Relaxed structures from a DFT study of TiSi2 (Fddd); C54 structure, axes b < a < c, in shear on (001) along [110]

They can include metastable forms, forms that only their symmetry keeps from distorting, and reference structures, such as a clean host or a free molecule. Many lattices were held, and may come from another functional.

The crystal (TiSi2), relaxed in r2SCAN with its shear strain held at 1.4% and its other strains free:
{"group": "P-1", "cell": {"a": 4.761, "b": 4.761, "c": 4.873, "alpha": 104.72, "beta": 103.54, "gamma": 119.72}, "sites": [["Si", "2i", 0.0392, 0.4631, 0.2504], ["Si", "2i", 0.2864, 0.2121, 0.7504], ["Ti", "2i", 0.3766, 0.1256, 0.25]]}

The crystal (TiSi2), relaxed in r2SCAN with its shear strain held at 3.5% and its other strains free:
{"group": "P-1", "cell": {"a": 4.761, "b": 4.761, "c": 4.858, "alpha": 105.45, "beta": 102.49, "gamma": 119.73}, "sites": [["Si", "2i", 0.0417, 0.464, 0.2508], ["Si", "2i", 0.2845, 0.2119, 0.7512], ["Ti", "2i", 0.3791, 0.1263, 0.25]]}

The crystal (TiSi2), relaxed in r2SCAN with its shear strain held at 7% and its other strains free:
{"group": "P-1", "cell": {"a": 4.759, "b": 4.761, "c": 4.839, "alpha": 106.64, "beta": 100.73, "gamma": 119.73}, "sites": [["Si", "2i", 0.0456, 0.4655, 0.2512], ["Si", "2i", 0.2817, 0.2119, 0.7527], ["Ti", "2i", 0.3831, 0.1273, 0.2501]]}

The crystal (TiSi2), relaxed in r2SCAN with its shear strain held at 10.5% and its other strains free:
{"group": "P-1", "cell": {"a": 4.754, "b": 4.76, "c": 4.824, "alpha": 107.8, "beta": 98.95, "gamma": 119.72}, "sites": [["Si", "2i", 0.0489, 0.4673, 0.2513], ["Si", "2i", 0.2798, 0.2126, 0.7549], ["Ti", "2i", 0.3868, 0.1283, 0.2502]]}

The crystal (TiSi2), relaxed in r2SCAN with its shear strain held at 14% and its other strains free:
{"group": "P-1", "cell": {"a": 4.746, "b": 4.758, "c": 4.82, "alpha": 108.91, "beta": 97.12, "gamma": 119.73}, "sites": [["Si", "2i", 0.0519, 0.4694, 0.2516], ["Si", "2i", 0.2794, 0.2142, 0.7581], ["Ti", "2i", 0.3899, 0.1293, 0.2505]]}

The crystal (TiSi2), relaxed in r2SCAN with its shear strain held at 17.5% and its other strains free:
{"group": "P-1", "cell": {"a": 4.732, "b": 4.755, "c": 4.83, "alpha": 110.01, "beta": 95.25, "gamma": 119.73}, "sites": [["Si", "2i", 0.054, 0.4712, 0.252], ["Si", "2i", 0.2807, 0.217, 0.7626], ["Ti", "2i", 0.3925, 0.1295, 0.2513]]}

The crystal (TiSi2), relaxed in r2SCAN with its shear strain held at 21% and its other strains free:
{"group": "P-1", "cell": {"a": 4.709, "b": 4.752, "c": 4.857, "alpha": 111.07, "beta": 93.34, "gamma": 119.69}, "sites": [["Si", "2i", 0.0555, 0.4733, 0.253], ["Si", "2i", 0.2838, 0.221, 0.7683], ["Ti", "2i", 0.3941, 0.1287, 0.2525]]}

The crystal (TiSi2), relaxed in r2SCAN with its shear strain held at 24.5% and its other strains free:
{"group": "P-1", "cell": {"a": 4.681, "b": 4.744, "c": 4.899, "alpha": 66.26, "beta": 88.57, "gamma": 60.58}, "sites": [["Si", "2i", 0.0804, 0.9759, 0.7458], ["Si", "2i", 0.4371, 0.2749, 0.7746], ["Ti", "2i", 0.233, 0.3726, 0.2544]]}

The crystal (TiSi2), relaxed in r2SCAN with its shear strain held at 28% and its other strains free:
{"group": "P-1", "cell": {"a": 4.656, "b": 4.727, "c": 4.957, "alpha": 113.2, "beta": 90.64, "gamma": 118.75}, "sites": [["Si", "2i", 0.0673, 0.2754, 0.7176], ["Si", "2i", 0.4182, 0.9765, 0.7546], ["Ti", "2i", 0.2668, 0.3732, 0.2401]]}

The crystal (TiSi2), relaxed in r2SCAN with its shear strain held at 26.25% and its other strains free:
{"group": "P-1", "cell": {"a": 4.666, "b": 4.739, "c": 4.923, "alpha": 66.63, "beta": 89.56, "gamma": 60.82}, "sites": [["Si", "2i", 0.0801, 0.9766, 0.7457], ["Si", "2i", 0.4358, 0.2738, 0.7781], ["Ti", "2i", 0.2324, 0.373, 0.2564]]}

The crystal (TiSi2), relaxed in r2SCAN with its shear strain held at 25.38% and its other strains free:
{"group": "P-1", "cell": {"a": 4.674, "b": 4.742, "c": 4.91, "alpha": 66.47, "beta": 89.05, "gamma": 60.66}, "sites": [["Si", "2i", 0.0802, 0.9763, 0.7457], ["Si", "2i", 0.4366, 0.2743, 0.7761], ["Ti", "2i", 0.2325, 0.3729, 0.2552]]}

The crystal (TiSi2), relaxed in r2SCAN with its shear strain held at 23.58% and its other strains free:
{"group": "P-1", "cell": {"a": 4.688, "b": 4.745, "c": 4.887, "alpha": 66.03, "beta": 88.07, "gamma": 60.49}, "sites": [["Si", "2i", 0.0812, 0.9751, 0.7462], ["Si", "2i", 0.4369, 0.2762, 0.7727], ["Ti", "2i", 0.2334, 0.3723, 0.2538]]}

The crystal (TiSi2), relaxed in PBEsol with its shear strain held at 1.4% and its other strains free:
{"group": "P-1", "cell": {"a": 4.735, "b": 4.735, "c": 4.862, "alpha": 104.73, "beta": 103.54, "gamma": 119.6}, "sites": [["Si", "2i", 0.0405, 0.4619, 0.2503], ["Si", "2i", 0.2875, 0.2108, 0.7504], ["Ti", "2i", 0.3766, 0.1256, 0.25]]}

The crystal (TiSi2), relaxed in PBEsol with its shear strain held at 3.5% and its other strains free:
{"group": "P-1", "cell": {"a": 4.735, "b": 4.735, "c": 4.848, "alpha": 105.47, "beta": 102.5, "gamma": 119.61}, "sites": [["Si", "2i", 0.0432, 0.4629, 0.2507], ["Si", "2i", 0.2854, 0.2104, 0.751], ["Ti", "2i", 0.3791, 0.1263, 0.25]]}

The crystal (TiSi2), relaxed in PBEsol with its shear strain held at 7% and its other strains free:
{"group": "P-1", "cell": {"a": 4.735, "b": 4.735, "c": 4.828, "alpha": 106.66, "beta": 100.74, "gamma": 119.62}, "sites": [["Si", "2i", 0.0472, 0.4645, 0.2511], ["Si", "2i", 0.2821, 0.2102, 0.7524], ["Ti", "2i", 0.3831, 0.1274, 0.25]]}

The crystal (TiSi2), relaxed in PBEsol with its shear strain held at 10.5% and its other strains free:
{"group": "P-1", "cell": {"a": 4.732, "b": 4.734, "c": 4.815, "alpha": 107.83, "beta": 98.95, "gamma": 119.62}, "sites": [["Si", "2i", 0.0508, 0.4665, 0.2513], ["Si", "2i", 0.2798, 0.2104, 0.7543], ["Ti", "2i", 0.3869, 0.1286, 0.2502]]}

The crystal (TiSi2), relaxed in PBEsol with its shear strain held at 14% and its other strains free:
{"group": "P-1", "cell": {"a": 4.726, "b": 4.732, "c": 4.813, "alpha": 108.97, "beta": 97.13, "gamma": 119.64}, "sites": [["Si", "2i", 0.0539, 0.4686, 0.2516], ["Si", "2i", 0.2785, 0.2112, 0.757], ["Ti", "2i", 0.3901, 0.1297, 0.2504]]}

The crystal (TiSi2), relaxed in PBEsol with its shear strain held at 17.5% and its other strains free:
{"group": "P-1", "cell": {"a": 4.714, "b": 4.729, "c": 4.824, "alpha": 110.12, "beta": 95.28, "gamma": 119.65}, "sites": [["Si", "2i", 0.0561, 0.4708, 0.2522], ["Si", "2i", 0.2788, 0.2127, 0.7608], ["Ti", "2i", 0.3927, 0.1304, 0.2511]]}

The crystal (TiSi2), relaxed in PBEsol with its shear strain held at 21% and its other strains free:
{"group": "P-1", "cell": {"a": 4.693, "b": 4.723, "c": 4.855, "alpha": 111.27, "beta": 93.38, "gamma": 119.63}, "sites": [["Si", "2i", 0.0579, 0.4735, 0.2535], ["Si", "2i", 0.2804, 0.2151, 0.7657], ["Ti", "2i", 0.394, 0.1302, 0.252]]}

The crystal (TiSi2), relaxed in PBEsol with its shear strain held at 24.5% and its other strains free:
{"group": "P-1", "cell": {"a": 4.668, "b": 4.722, "c": 4.899, "alpha": 112.43, "beta": 91.48, "gamma": 119.58}, "sites": [["Si", "2i", 0.059, 0.4763, 0.255], ["Si", "2i", 0.2832, 0.2174, 0.7714], ["Ti", "2i", 0.394, 0.1296, 0.2537]]}

The crystal (TiSi2), relaxed in PBEsol with its shear strain held at 28% and its other strains free:
{"group": "P-1", "cell": {"a": 4.645, "b": 4.708, "c": 4.959, "alpha": 113.59, "beta": 90.54, "gamma": 119.06}, "sites": [["Si", "2i", 0.0703, 0.2854, 0.7212], ["Si", "2i", 0.4156, 0.9768, 0.7553], ["Ti", "2i", 0.2639, 0.3707, 0.2405]]}

The crystal (TiSi2), relaxed in PBEsol with its shear strain held at 26.25% and its other strains free:
{"group": "P-1", "cell": {"a": 4.654, "b": 4.718, "c": 4.926, "alpha": 66.29, "beta": 89.49, "gamma": 60.57}, "sites": [["Si", "2i", 0.0828, 0.9768, 0.7448], ["Si", "2i", 0.4326, 0.2828, 0.7747], ["Ti", "2i", 0.2355, 0.3707, 0.2558]]}

The crystal (TiSi2), relaxed in PBEsol with its shear strain held at 25.38% and its other strains free:
{"group": "P-1", "cell": {"a": 4.661, "b": 4.721, "c": 4.912, "alpha": 66.16, "beta": 88.99, "gamma": 60.43}, "sites": [["Si", "2i", 0.0826, 0.9766, 0.7449], ["Si", "2i", 0.4335, 0.2826, 0.7729], ["Ti", "2i", 0.2353, 0.3706, 0.2546]]}

The crystal (TiSi2), relaxed in PBEsol with its shear strain held at 23.58% and its other strains free:
{"group": "P-1", "cell": {"a": 4.674, "b": 4.721, "c": 4.886, "alpha": 112.11, "beta": 91.98, "gamma": 119.61}, "sites": [["Si", "2i", 0.0587, 0.4754, 0.2544], ["Si", "2i", 0.2827, 0.2166, 0.7698], ["Ti", "2i", 0.394, 0.1296, 0.2532]]}

The crystal (TiSi2), relaxed in RPBE with its shear strain held at 1.4% and its other strains free:
{"group": "P-1", "cell": {"a": 4.81, "b": 4.81, "c": 4.923, "alpha": 104.74, "beta": 103.55, "gamma": 119.68}, "sites": [["Si", "2i", 0.0392, 0.4631, 0.2504], ["Si", "2i", 0.2864, 0.2121, 0.7504], ["Ti", "2i", 0.3766, 0.1256, 0.25]]}

The crystal (TiSi2), relaxed in RPBE with its shear strain held at 3.5% and its other strains free:
{"group": "P-1", "cell": {"a": 4.81, "b": 4.811, "c": 4.909, "alpha": 105.47, "beta": 102.51, "gamma": 119.69}, "sites": [["Si", "2i", 0.0417, 0.464, 0.2508], ["Si", "2i", 0.2845, 0.2118, 0.7511], ["Ti", "2i", 0.3791, 0.1263, 0.25]]}

The crystal (TiSi2), relaxed in RPBE with its shear strain held at 7% and its other strains free:
{"group": "P-1", "cell": {"a": 4.81, "b": 4.81, "c": 4.889, "alpha": 106.66, "beta": 100.75, "gamma": 119.7}, "sites": [["Si", "2i", 0.0456, 0.4655, 0.2512], ["Si", "2i", 0.2818, 0.2116, 0.7527], ["Ti", "2i", 0.3832, 0.1275, 0.2501]]}

The crystal (TiSi2), relaxed in RPBE with its shear strain held at 10.5% and its other strains free:
{"group": "P-1", "cell": {"a": 4.807, "b": 4.81, "c": 4.876, "alpha": 107.82, "beta": 98.97, "gamma": 119.7}, "sites": [["Si", "2i", 0.0489, 0.4672, 0.2513], ["Si", "2i", 0.2798, 0.2121, 0.7548], ["Ti", "2i", 0.387, 0.1287, 0.2504]]}

The crystal (TiSi2), relaxed in RPBE with its shear strain held at 14% and its other strains free:
{"group": "P-1", "cell": {"a": 4.8, "b": 4.807, "c": 4.874, "alpha": 108.94, "beta": 97.15, "gamma": 119.72}, "sites": [["Si", "2i", 0.0517, 0.4692, 0.2517], ["Si", "2i", 0.2792, 0.2135, 0.758], ["Ti", "2i", 0.39, 0.1297, 0.2507]]}

The crystal (TiSi2), relaxed in RPBE with its shear strain held at 17.5% and its other strains free:
{"group": "P-1", "cell": {"a": 4.787, "b": 4.804, "c": 4.887, "alpha": 110.05, "beta": 95.29, "gamma": 119.72}, "sites": [["Si", "2i", 0.0537, 0.4712, 0.2524], ["Si", "2i", 0.2805, 0.2159, 0.7625], ["Ti", "2i", 0.3923, 0.1301, 0.2516]]}

The crystal (TiSi2), relaxed in RPBE with its shear strain held at 21% and its other strains free:
{"group": "P-1", "cell": {"a": 4.765, "b": 4.798, "c": 4.919, "alpha": 111.14, "beta": 93.38, "gamma": 119.71}, "sites": [["Si", "2i", 0.0549, 0.4735, 0.2537], ["Si", "2i", 0.2836, 0.2193, 0.7682], ["Ti", "2i", 0.3933, 0.1295, 0.2528]]}

The crystal (TiSi2), relaxed in RPBE with its shear strain held at 24.5% and its other strains free:
{"group": "P-1", "cell": {"a": 4.738, "b": 4.791, "c": 4.967, "alpha": 66.12, "beta": 88.54, "gamma": 60.48}, "sites": [["Si", "2i", 0.0797, 0.9762, 0.7446], ["Si", "2i", 0.4348, 0.2776, 0.7745], ["Ti", "2i", 0.2355, 0.3717, 0.2545]]}

The crystal (TiSi2), relaxed in RPBE with its shear strain held at 28% and its other strains free:
{"group": "P-1", "cell": {"a": 4.719, "b": 4.769, "c": 5.03, "alpha": 113.45, "beta": 90.61, "gamma": 118.84}, "sites": [["Si", "2i", 0.0703, 0.2804, 0.7178], ["Si", "2i", 0.4172, 0.9761, 0.7559], ["Ti", "2i", 0.2642, 0.3724, 0.2394]]}

The crystal (TiSi2), relaxed in RPBE with its shear strain held at 26.25% and its other strains free:
{"group": "P-1", "cell": {"a": 4.725, "b": 4.784, "c": 4.995, "alpha": 66.43, "beta": 89.53, "gamma": 60.72}, "sites": [["Si", "2i", 0.0798, 0.9767, 0.7444], ["Si", "2i", 0.4329, 0.2778, 0.7779], ["Ti", "2i", 0.2355, 0.372, 0.2567]]}

The crystal (TiSi2), relaxed in RPBE with its shear strain held at 25.38% and its other strains free:
{"group": "P-1", "cell": {"a": 4.732, "b": 4.788, "c": 4.981, "alpha": 66.3, "beta": 89.02, "gamma": 60.56}, "sites": [["Si", "2i", 0.0796, 0.9765, 0.7445], ["Si", "2i", 0.4339, 0.2777, 0.776], ["Ti", "2i", 0.2354, 0.3719, 0.2555]]}

The crystal (TiSi2), relaxed in RPBE with its shear strain held at 23.37% and its other strains free:
{"group": "P-1", "cell": {"a": 4.747, "b": 4.794, "c": 4.95, "alpha": 65.84, "beta": 87.91, "gamma": 60.36}, "sites": [["Si", "2i", 0.0804, 0.9753, 0.7453], ["Si", "2i", 0.4347, 0.279, 0.7722], ["Ti", "2i", 0.2357, 0.3713, 0.2539]]}
